Relaxed surfaces of MgGa2S4 (P-3m1)

Miller indices refer to the conventional cell with roughly a = 3.7 Å, c = 12.2 Å. A slab's termination, or an adsorbate's site, needn't be the most stable one. Unless it was free, the lattice is the bulk crystal's, which may come from another functional.

A (0001) slab (2 Ga, 1 Mg and 4 S atoms), relaxed in r2SCAN+rVV10:
7
Lattice="3.6693 0 0 -1.8347 3.1777 0 0 0 23.2984" pbc="T T F"
S 1.835 1.059 7.108
Ga 0 2.118 8.109
S 0 2.118 10.285
Mg 0 0 11.649
S 1.835 1.059 13.013
Ga 1.835 1.059 15.189
S 0 2.118 16.19

A (0001) slab (4 Ga, 2 Mg and 8 S atoms), relaxed in r2SCAN+rVV10 with the first 8 atoms held:
14
Lattice="3.6693 0 0 -1.8347 3.1777 0 0 0 35.3047" pbc="T T F"
Mg 0 0 11.649
S 1.835 1.059 12.987
Ga 1.835 1.059 15.156
S 0 2.118 16.138
S 1.835 1.059 19.166
Ga 0 2.118 20.148
S 0 2.118 22.318
Mg 0 0 23.656
S 1.835 1.059 7.102
Ga 0 2.118 8.103
S 0 2.118 10.28
S 1.835 1.059 25.025
Ga 1.835 1.059 27.201
S 0 2.118 28.203
